Relaxed structures from a DFT study of SiBr3I adsorbed on Si-terminated tetragonal WSi2(112)

They can include metastable forms and reference structures, such as a clean host or a free molecule. Learned potentials proposed many of the starting structures, and made any amorphous part.

A slab (Br3ISi61W24), relaxed in rev-vdW-DF2 with the first 48 atoms held:
89
Lattice="12.8777 0 0 -3.2607 9.6582 0 0 0 27.5" pbc="T T F"
Si 3.079 3.092 6
Si 9.518 3.092 6
Si -0.154 6.311 6
Si 6.285 6.311 6
Si 3.051 9.531 6
Si 9.49 9.531 6
Si 5.51 2.3 6.67
Si 11.949 2.3 6.67
Si 2.276 5.519 6.67
Si 8.715 5.519 6.67
Si -0.957 8.739 6.67
Si 5.482 8.739 6.67
W 1.479 1.485 7.322
W 7.918 1.485 7.322
W 4.685 4.705 7.322
W 11.124 4.705 7.322
W 1.451 7.924 7.322
W 7.89 7.924 7.322
Si 3.887 0.671 7.973
Si 10.326 0.671 7.973
Si 0.654 3.89 7.973
Si 7.093 3.89 7.973
Si 3.86 7.109 7.973
Si 10.299 7.109 7.973
Si 3.085 3.098 8.643
Si 9.524 3.098 8.643
Si -0.148 6.317 8.643
Si 6.29 6.317 8.643
Si 3.057 9.537 8.643
Si 9.496 9.537 8.643
W 5.493 2.283 9.294
W 11.932 2.283 9.294
W 2.26 5.503 9.294
W 8.699 5.503 9.294
W -0.973 8.722 9.294
W 5.465 8.722 9.294
Si 1.462 1.468 9.946
Si 7.901 1.468 9.946
Si 4.668 4.688 9.946
Si 11.107 4.688 9.946
Si 1.435 7.907 9.946
Si 7.874 7.907 9.946
Si 3.893 0.676 10.616
Si 10.332 0.676 10.616
Si 0.66 3.896 10.616
Si 7.099 3.896 10.616
Si 3.866 7.115 10.616
Si 10.304 7.115 10.616
W 3.077 3.09 11.271
W 9.516 3.088 11.273
W -0.154 6.307 11.276
W 6.28 6.309 11.267
W 3.049 9.527 11.272
W 9.488 9.531 11.272
Si 5.505 2.3 11.88
Si 11.944 2.298 11.886
Si 2.273 5.516 11.883
Si 8.705 5.521 11.864
Si -0.963 8.744 11.86
Si 5.479 8.736 11.889
Si 1.462 1.457 12.764
Si 7.905 1.453 12.763
Si 4.67 4.674 12.763
Si 11.112 4.672 12.76
Si 1.445 7.892 12.754
Si 7.871 7.896 12.771
W 3.917 0.703 13.178
W 10.357 0.703 13.177
W 0.685 3.921 13.182
W 7.122 3.923 13.179
W 3.889 7.143 13.181
W 10.329 7.144 13.164
Si 3.088 3.05 13.887
Si 9.529 3.046 13.89
Si -0.15 6.261 13.896
Si 6.29 6.277 13.881
Si 3.061 9.49 13.888
Si 9.495 9.485 13.893
Si 8.919 5.435 14.342
Si -0.749 8.638 14.338
Si -0.732 2.21 14.4
Si 5.71 2.214 14.386
Si 2.479 5.432 14.391
Si 5.671 8.662 14.418
I 7.994 7.874 17.194
Br 10.737 5.144 17.426
Br -1.153 8.611 17.592
Si 10.128 7.152 18.174
Br 10.003 7.087 20.386

A slab (Br3ISi61W24), relaxed in rev-vdW-DF2 with the first 48 atoms held:
89
Lattice="12.8777 0 0 -3.2607 9.6582 0 0 0 27.5" pbc="T T F"
Si 3.079 3.092 6
Si 9.518 3.092 6
Si -0.154 6.311 6
Si 6.285 6.311 6
Si 3.051 9.531 6
Si 9.49 9.531 6
Si 5.51 2.3 6.67
Si 11.949 2.3 6.67
Si 2.276 5.519 6.67
Si 8.715 5.519 6.67
Si -0.957 8.739 6.67
Si 5.482 8.739 6.67
W 1.479 1.485 7.322
W 7.918 1.485 7.322
W 4.685 4.705 7.322
W 11.124 4.705 7.322
W 1.451 7.924 7.322
W 7.89 7.924 7.322
Si 3.887 0.671 7.973
Si 10.326 0.671 7.973
Si 0.654 3.89 7.973
Si 7.093 3.89 7.973
Si 3.86 7.109 7.973
Si 10.299 7.109 7.973
Si 3.085 3.098 8.643
Si 9.524 3.098 8.643
Si -0.148 6.317 8.643
Si 6.29 6.317 8.643
Si 3.057 9.537 8.643
Si 9.496 9.537 8.643
W 5.493 2.283 9.294
W 11.932 2.283 9.294
W 2.26 5.503 9.294
W 8.699 5.503 9.294
W -0.973 8.722 9.294
W 5.465 8.722 9.294
Si 1.462 1.468 9.946
Si 7.901 1.468 9.946
Si 4.668 4.688 9.946
Si 11.107 4.688 9.946
Si 1.435 7.907 9.946
Si 7.874 7.907 9.946
Si 3.893 0.676 10.616
Si 10.332 0.676 10.616
Si 0.66 3.896 10.616
Si 7.099 3.896 10.616
Si 3.866 7.115 10.616
Si 10.304 7.115 10.616
W 3.077 3.09 11.27
W 9.517 3.088 11.274
W -0.155 6.308 11.271
W 6.281 6.309 11.271
W 3.049 9.528 11.27
W 9.488 9.529 11.27
Si 5.503 2.299 11.882
Si 11.945 2.297 11.885
Si 2.271 5.518 11.883
Si 8.708 5.521 11.868
Si -0.96 8.739 11.88
Si 5.478 8.737 11.88
Si 1.465 1.457 12.763
Si 7.902 1.455 12.76
Si 4.67 4.676 12.764
Si 11.115 4.675 12.759
Si 1.438 7.894 12.764
Si 7.874 7.896 12.77
W 3.917 0.703 13.179
W 10.357 0.703 13.181
W 0.684 3.922 13.179
W 7.121 3.921 13.171
W 3.889 7.143 13.18
W 10.331 7.144 13.165
Si 9.521 3.048 13.892
Si 3.089 3.054 13.885
Si -0.148 6.275 13.887
Si 6.297 6.271 13.889
Si 3.058 9.494 13.886
Si 9.501 9.489 13.889
Si -0.738 2.222 14.397
Si 5.708 2.222 14.392
Si 2.467 5.44 14.393
Si 8.918 5.434 14.352
Si -0.776 8.663 14.387
Si 5.665 8.661 14.385
I 8.105 8.274 17.231
Br -1.439 6.38 17.57
Br 8.357 4.497 17.656
Si 9.327 6.413 18.258
Br 9.282 6.573 20.466

A slab (Br3ISi61W24), relaxed in rev-vdW-DF2 with the first 48 atoms held:
89
Lattice="12.8777 0 0 -3.2607 9.6582 0 0 0 27.5" pbc="T T F"
Si 3.079 3.092 6
Si 9.518 3.092 6
Si -0.154 6.311 6
Si 6.285 6.311 6
Si 3.051 9.531 6
Si 9.49 9.531 6
Si 5.51 2.3 6.67
Si 11.949 2.3 6.67
Si 2.276 5.519 6.67
Si 8.715 5.519 6.67
Si -0.957 8.739 6.67
Si 5.482 8.739 6.67
W 1.479 1.485 7.322
W 7.918 1.485 7.322
W 4.685 4.705 7.322
W 11.124 4.705 7.322
W 1.451 7.924 7.322
W 7.89 7.924 7.322
Si 3.887 0.671 7.973
Si 10.326 0.671 7.973
Si 0.654 3.89 7.973
Si 7.093 3.89 7.973
Si 3.86 7.109 7.973
Si 10.299 7.109 7.973
Si 3.085 3.098 8.643
Si 9.524 3.098 8.643
Si -0.148 6.317 8.643
Si 6.29 6.317 8.643
Si 3.057 9.537 8.643
Si 9.496 9.537 8.643
W 5.493 2.283 9.294
W 11.932 2.283 9.294
W 2.26 5.503 9.294
W 8.699 5.503 9.294
W -0.973 8.722 9.294
W 5.465 8.722 9.294
Si 1.462 1.468 9.946
Si 7.901 1.468 9.946
Si 4.668 4.688 9.946
Si 11.107 4.688 9.946
Si 1.435 7.907 9.946
Si 7.874 7.907 9.946
Si 3.893 0.676 10.616
Si 10.332 0.676 10.616
Si 0.66 3.896 10.616
Si 7.099 3.896 10.616
Si 3.866 7.115 10.616
Si 10.304 7.115 10.616
W 3.077 3.088 11.272
W 9.516 3.09 11.271
W -0.159 6.309 11.267
W 6.285 6.307 11.276
W 3.049 9.531 11.272
W 9.488 9.527 11.272
Si 5.505 2.297 11.886
Si 11.944 2.3 11.88
Si 2.266 5.521 11.864
Si 8.711 5.516 11.883
Si -0.96 8.736 11.889
Si 5.476 8.744 11.861
Si 1.466 1.453 12.763
Si 7.901 1.457 12.764
Si 4.673 4.672 12.759
Si 11.109 4.674 12.763
Si 1.432 7.895 12.771
Si 7.883 7.892 12.754
W 3.917 0.703 13.177
W 10.356 0.703 13.178
W 0.683 3.924 13.179
W 7.124 3.921 13.182
W 3.89 7.143 13.164
W 10.328 7.142 13.181
Si 3.09 3.046 13.89
Si 9.527 3.05 13.887
Si -0.149 6.276 13.881
Si 6.289 6.261 13.896
Si 3.056 9.484 13.894
Si 9.5 9.489 13.888
Si 2.481 5.434 14.341
Si 5.69 8.638 14.339
Si -0.728 2.213 14.386
Si 5.708 2.209 14.401
Si 8.917 5.432 14.391
Si -0.764 8.659 14.418
I 1.559 7.882 17.187
Br 4.281 5.127 17.427
Br 5.295 8.585 17.604
Si 3.684 7.139 18.176
Br 3.549 7.068 20.387

A slab (Br3ISi61W24), relaxed in rev-vdW-DF2 with the first 48 atoms held:
89
Lattice="12.8777 0 0 -3.2607 9.6582 0 0 0 27.5" pbc="T T F"
Si 3.079 3.092 6
Si 9.518 3.092 6
Si -0.154 6.311 6
Si 6.285 6.311 6
Si 3.051 9.531 6
Si 9.49 9.531 6
Si 5.51 2.3 6.67
Si 11.949 2.3 6.67
Si 2.276 5.519 6.67
Si 8.715 5.519 6.67
Si -0.957 8.739 6.67
Si 5.482 8.739 6.67
W 1.479 1.485 7.322
W 7.918 1.485 7.322
W 4.685 4.705 7.322
W 11.124 4.705 7.322
W 1.451 7.924 7.322
W 7.89 7.924 7.322
Si 3.887 0.671 7.973
Si 10.326 0.671 7.973
Si 0.654 3.89 7.973
Si 7.093 3.89 7.973
Si 3.86 7.109 7.973
Si 10.299 7.109 7.973
Si 3.085 3.098 8.643
Si 9.524 3.098 8.643
Si -0.148 6.317 8.643
Si 6.29 6.317 8.643
Si 3.057 9.537 8.643
Si 9.496 9.537 8.643
W 5.493 2.283 9.294
W 11.932 2.283 9.294
W 2.26 5.503 9.294
W 8.699 5.503 9.294
W -0.973 8.722 9.294
W 5.465 8.722 9.294
Si 1.462 1.468 9.946
Si 7.901 1.468 9.946
Si 4.668 4.688 9.946
Si 11.107 4.688 9.946
Si 1.435 7.907 9.946
Si 7.874 7.907 9.946
Si 3.893 0.676 10.616
Si 10.332 0.676 10.616
Si 0.66 3.896 10.616
Si 7.099 3.896 10.616
Si 3.866 7.115 10.616
Si 10.304 7.115 10.616
W 3.077 3.088 11.271
W 9.515 3.091 11.275
W -0.157 6.31 11.27
W 6.282 6.308 11.271
W 3.049 9.528 11.27
W 9.491 9.527 11.278
Si 5.505 2.299 11.884
Si 11.94 2.304 11.863
Si 2.273 5.52 11.879
Si 8.71 5.518 11.883
Si -0.96 8.735 11.886
Si 5.474 8.737 11.881
Si 1.476 1.456 12.749
Si 7.902 1.454 12.762
Si 4.672 4.674 12.764
Si 11.11 4.677 12.765
Si 1.438 7.895 12.762
Si 7.874 7.892 12.757
W 3.917 0.704 13.181
W 10.353 0.701 13.168
W 0.687 3.927 13.168
W 7.123 3.923 13.18
W 3.89 7.143 13.181
W 10.33 7.142 13.183
Si 9.528 3.042 13.894
Si 3.086 3.053 13.888
Si -0.142 6.269 13.885
Si 6.294 6.27 13.887
Si 3.062 9.49 13.886
Si 9.489 9.479 13.896
Si -0.703 2.196 14.343
Si 5.709 2.216 14.394
Si 2.469 5.437 14.383
Si 8.922 5.426 14.391
Si -0.754 8.652 14.397
Si 5.696 8.651 14.39
Br -0.915 5.293 17.309
I 11.272 1.551 17.501
Br 1.917 3.021 17.5
Si -0.149 3.413 18.205
Br -0.16 3.582 20.412

A slab (Br3ISi61W24), relaxed in rev-vdW-DF2 with the first 48 atoms held:
89
Lattice="12.8777 0 0 -3.2607 9.6582 0 0 0 27.5" pbc="T T F"
Si 3.079 3.092 6
Si 9.518 3.092 6
Si -0.154 6.311 6
Si 6.285 6.311 6
Si 3.051 9.531 6
Si 9.49 9.531 6
Si 5.51 2.3 6.67
Si 11.949 2.3 6.67
Si 2.276 5.519 6.67
Si 8.715 5.519 6.67
Si -0.957 8.739 6.67
Si 5.482 8.739 6.67
W 1.479 1.485 7.322
W 7.918 1.485 7.322
W 4.685 4.705 7.322
W 11.124 4.705 7.322
W 1.451 7.924 7.322
W 7.89 7.924 7.322
Si 3.887 0.671 7.973
Si 10.326 0.671 7.973
Si 0.654 3.89 7.973
Si 7.093 3.89 7.973
Si 3.86 7.109 7.973
Si 10.299 7.109 7.973
Si 3.085 3.098 8.643
Si 9.524 3.098 8.643
Si -0.148 6.317 8.643
Si 6.29 6.317 8.643
Si 3.057 9.537 8.643
Si 9.496 9.537 8.643
W 5.493 2.283 9.294
W 11.932 2.283 9.294
W 2.26 5.503 9.294
W 8.699 5.503 9.294
W -0.973 8.722 9.294
W 5.465 8.722 9.294
Si 1.462 1.468 9.946
Si 7.901 1.468 9.946
Si 4.668 4.688 9.946
Si 11.107 4.688 9.946
Si 1.435 7.907 9.946
Si 7.874 7.907 9.946
Si 3.893 0.676 10.616
Si 10.332 0.676 10.616
Si 0.66 3.896 10.616
Si 7.099 3.896 10.616
Si 3.866 7.115 10.616
Si 10.304 7.115 10.616
W 3.078 3.09 11.268
W 9.516 3.09 11.271
W -0.156 6.309 11.27
W 6.283 6.31 11.27
W 3.049 9.528 11.272
W 9.487 9.53 11.27
Si 5.505 2.301 11.881
Si 11.944 2.297 11.891
Si 2.273 5.516 11.881
Si 8.71 5.518 11.883
Si -0.963 8.74 11.868
Si 5.477 8.738 11.882
Si 1.459 1.461 12.77
Si 7.902 1.456 12.767
Si 4.669 4.677 12.77
Si 11.111 4.678 12.765
Si 1.439 7.896 12.761
Si 7.875 7.897 12.766
W 3.917 0.704 13.174
W 10.354 0.704 13.18
W 0.685 3.92 13.168
W 7.123 3.922 13.179
W 3.89 7.142 13.177
W 10.328 7.143 13.17
Si 3.087 3.06 13.885
Si 9.527 3.06 13.886
Si -0.147 6.274 13.888
Si 6.292 6.277 13.885
Si 3.055 9.494 13.891
Si 9.493 9.502 13.886
Si 5.687 2.229 14.391
Si 12.107 2.251 14.418
Si 2.427 5.467 14.388
Si 8.894 5.459 14.393
Si -0.795 8.683 14.355
Si 5.654 8.672 14.392
I -0.856 4.999 17.292
Br 1.587 7.931 17.332
Br -1.932 8.653 17.698
Si -0.319 7.205 18.216
Br -0.118 7.113 20.419

A slab (Br3ISi61W24), relaxed in rev-vdW-DF2 with the first 48 atoms held:
89
Lattice="12.8777 0 0 -3.2607 9.6582 0 0 0 27.5" pbc="T T F"
Si 3.079 3.092 6
Si 9.518 3.092 6
Si -0.154 6.311 6
Si 6.285 6.311 6
Si 3.051 9.531 6
Si 9.49 9.531 6
Si 5.51 2.3 6.67
Si 11.949 2.3 6.67
Si 2.276 5.519 6.67
Si 8.715 5.519 6.67
Si -0.957 8.739 6.67
Si 5.482 8.739 6.67
W 1.479 1.485 7.322
W 7.918 1.485 7.322
W 4.685 4.705 7.322
W 11.124 4.705 7.322
W 1.451 7.924 7.322
W 7.89 7.924 7.322
Si 3.887 0.671 7.973
Si 10.326 0.671 7.973
Si 0.654 3.89 7.973
Si 7.093 3.89 7.973
Si 3.86 7.109 7.973
Si 10.299 7.109 7.973
Si 3.085 3.098 8.643
Si 9.524 3.098 8.643
Si -0.148 6.317 8.643
Si 6.29 6.317 8.643
Si 3.057 9.537 8.643
Si 9.496 9.537 8.643
W 5.493 2.283 9.294
W 11.932 2.283 9.294
W 2.26 5.503 9.294
W 8.699 5.503 9.294
W -0.973 8.722 9.294
W 5.465 8.722 9.294
Si 1.462 1.468 9.946
Si 7.901 1.468 9.946
Si 4.668 4.688 9.946
Si 11.107 4.688 9.946
Si 1.435 7.907 9.946
Si 7.874 7.907 9.946
Si 3.893 0.676 10.616
Si 10.332 0.676 10.616
Si 0.66 3.896 10.616
Si 7.099 3.896 10.616
Si 3.866 7.115 10.616
Si 10.304 7.115 10.616
W 3.077 3.09 11.272
W 9.519 3.09 11.279
W -0.148 6.304 11.264
W 6.282 6.306 11.28
W 3.054 9.531 11.27
W 9.482 9.534 11.269
Si 5.508 2.302 11.868
Si 11.938 2.298 11.878
Si 2.266 5.521 11.874
Si 8.703 5.521 11.857
Si -0.956 8.737 11.865
Si 5.477 8.733 11.874
Si 1.461 1.453 12.74
Si 7.906 1.459 12.77
Si 4.682 4.676 12.763
Si 11.113 4.686 12.768
Si 1.435 7.89 12.762
Si 7.881 7.881 12.767
W 10.33 7.14 13.138
W 3.906 0.695 13.156
W 10.353 0.696 13.19
W 0.68 3.916 13.181
W 7.115 3.905 13.195
W 3.889 7.14 13.177
Si 3.09 3.022 13.883
Si 9.509 3.049 13.891
Si -0.153 6.27 13.884
Si 3.043 9.486 13.87
Si 9.498 9.47 13.884
Si 6.281 6.223 13.952
Si -0.728 2.202 14.372
Si 2.525 5.389 14.363
Si 8.94 5.439 14.405
Si 5.699 8.615 14.359
Si -0.809 8.68 14.351
Si 5.673 2.167 14.453
Br 5.217 1.868 16.756
Br 5.378 5.637 16.891
I 9.323 5.825 16.904
Si 7.03 3.923 17.008
Br 7.198 3.61 19.285
